Relaxed structures from a DFT study of an O vacancy near the interface of Al2O3 on cation-terminated In0.5Ga0.5As(001)

They can include metastable forms and reference structures, such as a clean host or a free molecule. Learned potentials proposed many of the starting structures, and made any amorphous part.

A reaction's end (Al58As48Ga28H4In28O97), relaxed in r2SCAN:
263
Lattice="11.849 0 0 0 11.7451 0 0.4268 0.5867 31.418" pbc="T T T"
In 6.546 5.609 0.041
In 0.487 0.081 0.109
Ga 9.089 3.093 0.081
O 7.912 10.61 0.118
Ga 2.681 3.288 0.244
In 11.443 6.598 0.307
In 6.152 0.059 0.437
Ga 2.937 9.169 0.895
Ga 8.991 9.275 0.85
As 4.394 4.733 1.52
As 7.657 1.803 1.666
As 10.261 4.685 1.652
As 1.704 1.669 1.843
As 7.553 7.47 1.753
As 1.565 7.47 1.854
As 10.561 10.769 1.908
As 4.458 10.639 2.019
In 0.069 3.225 3.137
In 5.943 3.275 3.097
Ga 9.041 0.372 3.246
Ga 3.128 6.083 3.209
Ga 8.908 6.074 3.251
In 6.032 8.972 3.307
Ga 3.039 0.355 3.414
In 0.104 9.116 3.352
As 7.662 10.552 4.649
As 4.487 1.809 4.74
As 10.335 1.849 4.729
As 1.711 4.642 4.651
As 7.544 4.643 4.706
As 4.361 7.601 4.745
As 10.316 7.572 4.695
As 1.713 10.562 4.811
In 0.124 6.137 6.145
In 6.066 0.264 6.166
In 11.92 0.329 6.192
Ga 3.066 3.234 6.185
Ga 8.953 3.248 6.202
In 6.008 6.157 6.197
Ga 8.986 9.086 6.161
Ga 3.056 9.096 6.25
As 10.35 4.704 7.644
As 7.609 7.65 7.649
As 10.333 10.567 7.634
As 1.696 1.78 7.658
As 7.625 1.758 7.662
As 4.412 4.695 7.663
As 1.676 7.619 7.663
As 4.444 10.576 7.66
Ga 3.064 0.304 9.118
Ga 8.989 0.291 9.125
In 6.034 3.245 9.131
In 11.937 3.235 9.144
Ga 3.058 6.165 9.12
Ga 8.999 6.187 9.109
In 11.917 9.1 9.119
In 6.017 9.11 9.154
As 10.35 1.749 10.611
As 4.441 1.772 10.58
As 1.676 4.743 10.589
As 7.633 4.739 10.589
As 4.428 7.602 10.598
As 10.34 7.633 10.611
As 1.67 10.579 10.564
As 7.62 10.59 10.598
Ga 3.077 3.278 11.998
Ga 3.015 9.076 12
In 11.932 0.263 12.103
In 6.07 0.357 12.083
Ga 8.999 3.268 12.057
In 6.076 6.21 12.122
In 11.96 6.201 12.119
Ga 8.947 9.094 12.064
As 1.723 1.819 13.436
As 4.418 10.535 13.382
As 4.444 4.706 13.508
As 10.291 10.523 13.544
As 7.646 1.855 13.562
As 10.356 4.719 13.563
As 1.678 7.707 13.598
As 7.628 7.702 13.637
Ga 3.094 0.281 14.775
Ga 8.984 0.315 14.991
In 11.994 3.23 14.978
Ga 3.139 6.224 14.963
In 5.939 9.224 15.035
In 5.995 3.272 15.071
Ga 9.003 6.165 15.085
In 11.782 9.041 15.119
As 1.597 10.746 16.248
As 4.537 1.49 16.345
As 10.476 1.664 16.419
As 1.837 4.681 16.377
As 7.571 4.776 16.546
As 4.495 7.617 16.543
As 7.436 10.843 16.494
As 10.307 7.555 16.744
Ga 2.777 9.051 17.502
Ga 3.084 2.918 17.59
Ga 9.088 3.192 17.712
Ga 8.398 9.028 17.798
In 6.753 6.956 17.918
In 0.4 6.088 18.019
In 0.441 0.547 18.053
O 1.472 7.879 18.214
In 6.073 0.584 18.462
O 1.62 2.227 18.614
H 10.021 4.053 18.645
O 8.116 1.906 18.657
O 4.373 3.33 18.876
O 2.579 9.997 19.156
O 8.497 10.201 19.374
O 4.073 0.754 19.554
O 3.509 5.889 19.597
Al 4.86 4.835 19.661
H 9.152 5.817 19.688
Al 1.168 8.732 19.712
O 0.73 4.789 19.759
O 6.19 6.045 19.768
O 5.544 10.32 19.826
O 11.353 9.399 19.866
O 11.527 11.858 19.955
Al 1.21 3.121 20.059
Al 10.108 10.702 20.137
Al 3.835 10.828 20.11
H 9.18 6.339 20.218
Al 8.285 1.736 20.38
Al 4.381 2.264 20.51
O 6.546 1.394 20.591
O 11.928 7.217 20.584
Al 7.095 10.007 20.589
O 11.526 2.605 20.807
O 5.401 3.778 21.018
Al 3.187 6.795 20.982
O 2.369 8.314 21
O 9.444 0.574 21.123
O 2.725 3.118 21.106
Al 0.477 5.691 21.231
O 8.647 3.281 21.306
O 7.203 8.346 21.332
Al 6.257 6.82 21.368
Al 10.974 8.479 21.439
Al 11.438 0.921 21.622
O 9.58 9.724 21.597
O 3.141 10.688 21.831
Al 10.373 3.398 21.913
Al 6.939 3.805 21.896
O 2.12 5.733 22.042
O 4.607 6.937 22.018
O 7.259 11.116 21.99
O 4.429 1.231 22.09
O 10.993 5.026 22.22
Al 6.144 0.796 22.337
O 1.292 1.037 22.318
O 7.006 5.53 22.367
O 9.886 7.451 22.496
Al 2.198 9.273 22.503
Al 2.848 4.135 22.559
Al 8.487 8.574 22.646
O 0.376 9.115 22.555
Al 2.945 0.495 22.729
Al 9.056 11.295 22.777
O 6.733 2.483 23.015
O 10.944 11.474 22.996
O 10.972 2.34 23.21
O 4.191 4.708 23.538
Al 10.28 6.086 23.527
O 1.477 3.768 23.65
Al 3.822 6.561 23.735
O 2.923 8.115 23.677
Al 1.021 2.043 23.794
O 8.85 1.012 23.852
O 7.599 7.673 23.942
O 8.704 9.892 23.867
Al 11.856 10.266 23.875
Al 7.269 5.979 24.081
O 8.963 5.165 24.238
O 1.808 10.327 24.16
O 2.799 1.371 24.288
O 6.178 12.137 24.252
Al 7.35 1.685 24.434
O 11.754 6.396 24.477
O 5.271 6.718 24.744
Al 1.134 5.129 24.79
Al 10.272 1.606 24.857
Al 2.425 8.974 25.148
O 12.063 1.366 25.191
Al 4.985 4.692 25.203
O 6.768 4.683 25.164
O 2.679 5.835 25.209
Al 8.189 8.893 25.217
O 11.065 9.549 25.28
O 6.356 9.508 25.414
O 9.502 7.537 25.602
Al 8.53 4.076 25.684
Al 3.691 1.469 25.833
O 10.241 3.306 25.772
Al 11.418 7.778 25.773
Al 6.067 11.212 25.768
O 7.848 2.43 25.901
O 4.583 3.052 25.913
Al 5.41 8.109 25.899
O 9.74 12.192 26.243
O 1.017 4.282 26.337
O 1.276 8.267 26.259
O 3.752 8.689 26.261
O 4.561 11.794 26.442
Al 10.285 10.476 26.73
Al 0.734 1.005 26.811
O 8.601 9.655 26.786
O 4.524 5.349 26.913
Al 2.628 5.052 27.033
O 2.386 1.465 27.072
Al 11.397 3.618 27.106
O 11.155 6.52 27.086
Al 9.39 6.599 27.091
O 6.574 7.422 27.088
O 12.096 11.144 27.099
O 8.684 5.006 27.22
O 6.934 12.003 27.151
Al 8.44 1.239 27.316
Al 2.622 8.042 27.642
Al 4.856 3.638 27.707
O 11.541 2.009 27.856
O 1.931 6.394 27.994
Al 7.631 8.781 28.1
O 3.107 3.757 28.2
Al 5.587 6.307 28.157
O 10.847 9.384 28.218
Al 5.44 12.066 28.321
O 4.918 2.047 28.398
O 8.636 2.632 28.442
O 6.232 4.595 28.486
Al 12.122 6.148 28.484
O 8.871 7.406 28.508
O 4.168 7.512 28.476
O 6.066 9.662 28.476
Al 0.39 10.342 28.634
Al 3.085 1.901 28.72
Al 7.966 4.195 28.71
O 11.734 4.438 28.702
O 1.986 9.474 28.719
O 9.265 12.025 28.791
O 3.73 11.852 29.093
Al 10.651 1.276 29.245
Al 10.011 8.429 29.486
Al 5.205 8.53 29.477
O 8.462 9.469 29.555
O 11.453 7.141 29.707
O 6.224 7.094 29.756
Al 3.051 10.446 29.78
Al 8.102 11.139 29.781
O 11.787 11.678 29.756
O 6.541 12.004 29.803
O 1.718 2.064 29.885
Al 0.642 3.474 30.023
O 8.326 4.711 30.418
O 10.884 2.602 30.541
O 4.201 9.363 30.62
H 4.134 3.216 30.681
O 1.501 4.596 31.049
O 10.487 8.8 31.194
O 2.179 10.777 31.265

A reaction's end (Al58As48Ga28H4In28O97), relaxed in r2SCAN:
263
Lattice="11.849 0 0 0 11.7451 0 0.4268 0.5867 31.418" pbc="T T T"
In 6.54 5.607 0.037
In 0.482 0.084 0.104
Ga 9.084 3.096 0.086
O 7.899 10.601 0.131
Ga 2.676 3.282 0.242
In 11.443 6.587 0.307
In 6.143 0.052 0.452
Ga 2.926 9.158 0.891
Ga 8.983 9.265 0.853
As 4.397 4.715 1.517
As 7.661 1.79 1.668
As 10.264 4.673 1.653
As 1.709 1.653 1.84
As 1.568 7.449 1.849
As 7.554 7.452 1.753
As 10.563 10.754 1.904
As 4.454 10.614 2.021
In 0.068 3.202 3.131
In 5.943 3.252 3.092
Ga 9.043 0.348 3.243
Ga 3.129 6.058 3.203
Ga 8.908 6.05 3.246
In 6.03 8.946 3.304
In 0.102 9.094 3.342
Ga 3.037 0.33 3.411
As 1.718 4.609 4.644
As 7.671 10.516 4.643
As 4.493 1.777 4.732
As 10.342 1.817 4.724
As 7.551 4.609 4.699
As 10.325 7.538 4.685
As 4.367 7.566 4.74
As 1.718 10.527 4.803
In 0.129 6.101 6.135
In 6.071 0.224 6.152
In 11.924 0.29 6.181
Ga 3.072 3.193 6.175
Ga 8.958 3.209 6.193
In 6.013 6.116 6.186
Ga 8.996 9.042 6.151
Ga 3.061 9.057 6.239
As 1.709 1.729 7.645
As 7.637 1.707 7.648
As 10.361 4.658 7.631
As 7.623 7.597 7.635
As 4.455 10.529 7.646
As 10.351 10.512 7.622
As 4.425 4.645 7.651
As 1.689 7.573 7.652
Ga 3.076 0.25 9.105
Ga 9 0.228 9.101
In 6.044 3.187 9.116
In 11.944 3.181 9.124
Ga 3.07 6.112 9.102
Ga 9.008 6.129 9.097
In 6.03 9.055 9.131
In 11.939 9.052 9.116
As 4.456 1.709 10.567
As 10.374 1.667 10.581
As 1.693 4.679 10.564
As 7.658 4.659 10.577
As 4.449 7.542 10.576
As 10.35 7.581 10.591
As 1.705 10.519 10.565
As 7.63 10.531 10.576
Ga 3.083 3.206 11.977
Ga 9.015 3.154 12.029
Ga 3.063 9.015 11.996
Ga 8.964 9.044 12.042
In 6.074 0.278 12.067
In 6.092 6.136 12.086
In 11.967 6.133 12.077
In 11.957 11.946 12.094
As 1.751 1.745 13.437
As 4.464 10.457 13.416
As 4.462 4.63 13.472
As 10.397 4.591 13.495
As 1.688 7.641 13.546
As 10.307 10.472 13.528
As 7.669 1.74 13.56
As 7.648 7.625 13.591
Ga 3.113 11.952 14.791
Ga 3.115 6.132 14.89
In 5.97 3.135 15.019
In 12.028 3.161 14.986
Ga 9.065 6.073 14.954
Ga 9.01 11.966 15.036
In 11.791 8.956 15.068
In 6.067 9.192 15.058
As 1.559 10.705 16.235
As 4.565 1.387 16.382
As 10.49 1.623 16.441
As 1.888 4.61 16.37
As 7.633 4.641 16.401
As 4.417 7.617 16.417
As 10.316 7.407 16.598
As 7.594 10.679 16.618
Ga 2.737 9.037 17.508
Ga 3.125 2.852 17.619
Ga 9.104 3.141 17.749
In 6.427 6.538 17.7
In 0.405 6.055 17.938
H 7.168 8.156 18.013
In 0.454 0.521 18.096
Ga 8.697 8.943 18.102
O 1.435 7.87 18.216
In 6.144 0.488 18.504
O 1.619 2.228 18.622
O 8.103 1.893 18.699
H 9.962 4.071 18.677
O 4.401 3.328 18.892
O 2.571 9.997 19.144
H 9.184 8.055 19.305
O 8.411 10.517 19.47
O 4.056 0.765 19.556
O 3.504 5.908 19.59
O 0.718 4.821 19.725
Al 4.82 4.82 19.728
O 6.182 6.015 19.749
Al 1.11 8.725 19.715
O 11.341 9.492 19.879
O 5.532 10.364 19.857
O 11.495 11.941 19.995
Al 1.204 3.151 20.055
Al 3.808 10.847 20.113
Al 10.071 10.809 20.195
Al 8.257 1.757 20.43
Al 4.408 2.247 20.526
O 6.51 1.428 20.632
O 11.883 7.263 20.564
Al 7.083 10.097 20.652
O 11.526 2.666 20.829
Al 3.165 6.817 20.972
O 2.335 8.328 20.989
O 2.721 3.144 21.095
O 5.371 3.788 21.074
O 9.446 0.66 21.219
Al 0.444 5.729 21.194
O 8.62 3.322 21.327
Al 6.254 6.86 21.333
O 7.168 8.408 21.35
Al 10.919 8.522 21.416
O 9.549 9.777 21.615
Al 11.412 0.99 21.678
O 3.105 10.704 21.826
Al 10.353 3.441 21.923
Al 6.924 3.842 21.927
O 2.09 5.752 22.015
O 4.598 6.955 21.992
O 4.405 1.238 22.117
O 7.234 11.176 22.07
O 10.972 5.072 22.206
O 1.278 1.07 22.344
Al 6.118 0.841 22.396
O 6.993 5.578 22.357
Al 2.83 4.163 22.546
O 9.859 7.491 22.497
O 0.339 9.137 22.548
Al 2.16 9.286 22.492
Al 2.919 0.498 22.747
Al 8.465 8.613 22.658
Al 9.038 11.345 22.832
O 6.715 2.525 23.057
O 10.927 11.515 23.053
O 10.958 2.37 23.216
O 4.171 4.739 23.533
Al 10.265 6.126 23.521
O 1.475 3.795 23.656
Al 3.823 6.587 23.726
O 2.906 8.129 23.661
Al 1.031 2.073 23.82
O 8.823 1.059 23.906
O 8.698 9.922 23.894
Al 11.835 10.276 23.881
O 7.589 7.708 23.957
Al 7.251 6.016 24.077
O 8.951 5.197 24.234
O 1.791 10.337 24.154
O 2.79 1.373 24.312
O 6.145 12.191 24.302
Al 7.323 1.733 24.486
O 11.742 6.421 24.476
O 5.269 6.746 24.735
Al 1.127 5.158 24.793
Al 10.271 1.632 24.871
O 6.757 4.706 25.15
Al 2.416 8.984 25.138
O 12.06 1.417 25.214
Al 4.974 4.705 25.196
O 2.674 5.861 25.214
Al 8.185 8.915 25.235
O 11.057 9.564 25.295
O 6.352 9.535 25.43
O 9.494 7.556 25.612
Al 8.522 4.109 25.684
Al 3.691 1.477 25.85
O 10.228 3.333 25.777
Al 11.411 7.796 25.777
Al 6.062 11.234 25.798
O 4.581 3.064 25.913
Al 5.408 8.131 25.9
O 7.825 2.474 25.954
O 3.747 8.708 26.249
O 1.011 4.307 26.34
O 1.272 8.282 26.257
O 9.74 12.217 26.263
O 4.556 11.806 26.482
Al 10.282 10.496 26.741
Al 0.732 1.029 26.828
O 8.599 9.674 26.803
O 4.526 5.364 26.907
Al 2.626 5.072 27.032
O 2.386 1.482 27.089
Al 11.391 3.638 27.108
O 11.151 6.535 27.088
Al 9.388 6.615 27.097
O 6.577 7.438 27.086
O 12.095 11.165 27.102
O 8.677 5.025 27.226
O 6.933 12.027 27.173
Al 8.441 1.26 27.336
Al 2.62 8.062 27.634
Al 4.856 3.655 27.703
O 11.537 2.033 27.867
O 1.932 6.415 27.996
Al 7.634 8.793 28.111
O 3.108 3.78 28.201
Al 5.59 6.318 28.15
O 10.848 9.401 28.228
Al 5.434 12.09 28.337
O 4.917 2.07 28.407
O 8.679 2.647 28.472
O 6.237 4.605 28.48
Al 12.124 6.163 28.482
O 8.872 7.417 28.517
O 4.17 7.529 28.461
O 6.073 9.672 28.49
Al 0.39 10.364 28.637
Al 3.085 1.925 28.734
Al 7.972 4.204 28.714
O 11.732 4.456 28.707
O 1.988 9.496 28.713
O 9.255 12.032 28.805
O 3.729 11.877 29.121
Al 10.629 1.305 29.247
Al 10.015 8.439 29.492
Al 5.202 8.537 29.476
O 8.466 9.475 29.569
O 11.458 7.152 29.708
O 6.216 7.096 29.757
Al 3.05 10.46 29.783
Al 8.093 11.143 29.791
O 11.777 11.702 29.754
O 6.536 12.017 29.817
O 1.715 2.083 29.893
Al 0.635 3.488 30.028
O 8.321 4.717 30.425
O 10.883 2.616 30.553
O 4.194 9.367 30.617
H 4.126 3.212 30.675
O 1.498 4.605 31.06
O 10.486 8.794 31.204
O 2.167 10.771 31.267

A reaction's end (Al58As48Ga28H4In28O97), relaxed in r2SCAN:
263
Lattice="11.849 0 0 0 11.7451 0 0.4268 0.5867 31.418" pbc="T T T"
In 6.547 5.613 0.04
In 0.489 0.085 0.108
Ga 9.09 3.098 0.081
O 7.912 10.612 0.12
Ga 2.682 3.292 0.243
In 11.443 6.601 0.306
In 6.152 0.063 0.438
Ga 2.938 9.172 0.894
Ga 8.992 9.278 0.852
As 4.396 4.736 1.519
As 7.659 1.807 1.666
As 10.263 4.689 1.651
As 1.706 1.673 1.842
As 7.554 7.473 1.752
As 1.567 7.472 1.852
As 10.563 10.773 1.907
As 4.458 10.642 2.018
In 0.07 3.228 3.135
In 5.945 3.278 3.096
Ga 9.043 0.375 3.245
Ga 3.13 6.086 3.208
Ga 8.909 6.077 3.25
In 6.033 8.975 3.305
Ga 3.04 0.359 3.413
In 0.106 9.119 3.351
As 1.713 4.645 4.649
As 7.664 10.555 4.647
As 4.489 1.812 4.739
As 10.336 1.852 4.727
As 7.545 4.646 4.704
As 4.362 7.604 4.742
As 10.318 7.575 4.693
As 1.715 10.565 4.809
In 0.126 6.141 6.143
In 6.068 0.267 6.164
In 11.922 0.333 6.189
Ga 3.068 3.237 6.183
Ga 8.955 3.251 6.2
In 6.01 6.16 6.194
Ga 3.058 9.099 6.248
Ga 8.988 9.09 6.159
As 10.352 4.707 7.641
As 7.611 7.653 7.645
As 10.335 10.571 7.631
As 1.699 1.782 7.654
As 7.627 1.761 7.66
As 4.415 4.698 7.66
As 1.68 7.622 7.661
As 4.447 10.578 7.657
Ga 3.067 0.306 9.114
Ga 8.992 0.294 9.123
In 6.037 3.248 9.128
In 11.939 3.238 9.14
Ga 3.061 6.168 9.117
Ga 9.001 6.19 9.106
In 11.921 9.105 9.115
In 6.02 9.113 9.151
As 4.443 1.774 10.574
As 10.354 1.751 10.609
As 1.679 4.745 10.584
As 7.638 4.741 10.586
As 4.431 7.605 10.596
As 10.343 7.638 10.606
As 1.673 10.583 10.562
As 7.624 10.593 10.594
Ga 3.078 3.277 11.992
Ga 3.018 9.081 11.995
In 11.936 0.267 12.103
In 6.073 0.36 12.077
Ga 9.004 3.27 12.055
In 6.08 6.211 12.118
In 11.963 6.205 12.111
Ga 8.954 9.099 12.06
As 1.727 1.822 13.439
As 4.42 10.541 13.377
As 4.445 4.704 13.498
As 10.295 10.531 13.546
As 7.652 1.853 13.558
As 10.365 4.721 13.558
As 1.678 7.71 13.59
As 7.638 7.704 13.628
Ga 3.098 0.283 14.776
Ga 3.141 6.225 14.948
Ga 8.989 0.319 14.999
In 12.002 3.238 14.983
In 5.952 9.23 15.02
In 5.993 3.266 15.057
Ga 9.012 6.167 15.076
In 11.786 9.043 15.115
As 1.597 10.75 16.248
As 4.54 1.493 16.347
As 10.475 1.683 16.427
As 1.844 4.692 16.381
As 7.578 4.766 16.521
As 4.507 7.612 16.508
As 7.434 10.848 16.495
As 10.309 7.56 16.742
Ga 2.789 9.051 17.487
Ga 3.091 2.926 17.595
Ga 9.088 3.213 17.728
Ga 8.397 9.032 17.796
In 6.776 6.926 17.902
In 0.442 0.559 18.049
In 0.399 6.096 18.027
O 1.488 7.881 18.213
In 6.075 0.607 18.473
O 1.621 2.238 18.611
O 8.116 1.916 18.662
H 9.988 4.095 18.674
O 4.39 3.327 18.877
O 2.601 9.997 19.152
H 4.591 7.825 19.404
O 8.507 10.215 19.366
O 4.046 0.782 19.552
O 3.523 5.866 19.614
H 4.871 8.481 19.633
Al 4.881 4.822 19.67
Al 1.178 8.745 19.702
O 0.737 4.79 19.758
O 6.236 6.001 19.768
O 5.571 10.417 19.837
O 11.365 9.409 19.865
O 11.535 11.866 19.953
Al 1.212 3.124 20.06
Al 10.118 10.71 20.135
Al 3.829 10.865 20.113
Al 8.289 1.745 20.385
Al 4.371 2.271 20.522
O 6.55 1.408 20.599
O 11.901 7.206 20.56
Al 7.118 10.034 20.593
O 11.528 2.61 20.809
O 5.391 3.774 21.039
Al 3.188 6.793 20.987
O 2.347 8.302 21.003
O 9.451 0.581 21.122
O 2.723 3.119 21.111
Al 0.472 5.693 21.227
O 8.648 3.287 21.314
O 7.191 8.36 21.322
Al 6.259 6.819 21.358
Al 10.968 8.474 21.428
Al 11.441 0.926 21.623
O 9.576 9.725 21.586
O 3.133 10.686 21.826
Al 10.374 3.401 21.915
Al 6.939 3.808 21.903
O 2.113 5.734 22.042
O 4.609 6.926 22.024
O 7.272 11.13 21.999
O 4.429 1.22 22.093
O 10.99 5.029 22.218
Al 6.146 0.804 22.342
O 1.294 1.039 22.321
O 7.007 5.535 22.368
O 9.878 7.45 22.487
Al 2.188 9.269 22.5
Al 2.846 4.14 22.562
Al 8.484 8.575 22.639
O 0.366 9.104 22.556
Al 2.942 0.488 22.736
Al 9.061 11.301 22.779
O 6.734 2.487 23.024
O 10.946 11.473 22.991
O 10.974 2.341 23.211
O 4.187 4.708 23.545
Al 10.276 6.09 23.523
O 1.477 3.771 23.654
Al 3.825 6.562 23.739
O 2.925 8.117 23.674
Al 1.022 2.046 23.796
O 8.854 1.016 23.856
O 7.597 7.679 23.938
O 8.71 9.892 23.862
Al 11.85 10.261 23.87
Al 7.265 5.986 24.082
O 8.962 5.17 24.239
O 1.804 10.325 24.152
O 2.8 1.369 24.293
O 6.18 12.14 24.257
Al 7.353 1.686 24.44
O 11.751 6.4 24.474
O 5.275 6.721 24.746
Al 1.132 5.135 24.791
Al 10.274 1.613 24.862
Al 2.425 8.975 25.144
O 12.064 1.371 25.193
Al 4.987 4.69 25.205
O 6.769 4.686 25.165
O 2.677 5.843 25.21
Al 8.191 8.897 25.214
O 11.064 9.552 25.281
O 6.358 9.511 25.414
O 9.5 7.54 25.601
Al 8.53 4.082 25.684
Al 3.692 1.47 25.836
O 10.242 3.312 25.772
Al 11.417 7.781 25.771
Al 6.069 11.215 25.772
O 7.85 2.434 25.906
O 4.585 3.052 25.917
Al 5.411 8.114 25.899
O 9.741 12.197 26.246
O 1.017 4.287 26.338
O 1.276 8.27 26.256
O 3.752 8.694 26.257
O 4.563 11.796 26.446
Al 10.286 10.48 26.73
Al 0.734 1.009 26.814
O 8.601 9.659 26.783
O 4.524 5.351 26.912
Al 2.628 5.056 27.033
O 2.387 1.467 27.075
Al 11.397 3.623 27.107
O 11.154 6.524 27.085
Al 9.389 6.604 27.09
O 6.575 7.426 27.088
O 12.098 11.148 27.099
O 8.684 5.01 27.221
O 6.935 12.008 27.154
Al 8.442 1.244 27.319
Al 2.622 8.046 27.639
Al 4.857 3.641 27.709
O 11.542 2.014 27.857
O 1.931 6.399 27.994
Al 7.631 8.787 28.098
O 3.107 3.761 28.201
Al 5.587 6.31 28.156
O 10.846 9.389 28.218
Al 5.44 12.069 28.323
O 4.918 2.05 28.401
O 8.64 2.637 28.445
O 6.232 4.599 28.487
Al 12.122 6.153 28.483
O 8.871 7.411 28.507
O 4.168 7.517 28.472
O 6.065 9.667 28.473
Al 0.39 10.347 28.634
Al 3.085 1.905 28.723
Al 7.967 4.199 28.711
O 11.734 4.443 28.703
O 1.986 9.478 28.718
O 9.265 12.029 28.794
O 3.729 11.855 29.096
Al 10.651 1.281 29.246
Al 10.011 8.433 29.486
Al 5.205 8.534 29.475
O 8.461 9.473 29.555
O 11.453 7.146 29.707
O 6.223 7.098 29.755
Al 3.051 10.449 29.78
Al 8.102 11.143 29.783
O 11.787 11.683 29.756
O 6.541 12.006 29.805
O 1.718 2.069 29.887
Al 0.643 3.478 30.024
O 8.327 4.716 30.418
O 10.886 2.607 30.542
O 4.201 9.366 30.619
H 4.134 3.22 30.68
O 1.502 4.601 31.049
O 10.487 8.804 31.193
O 2.179 10.779 31.265
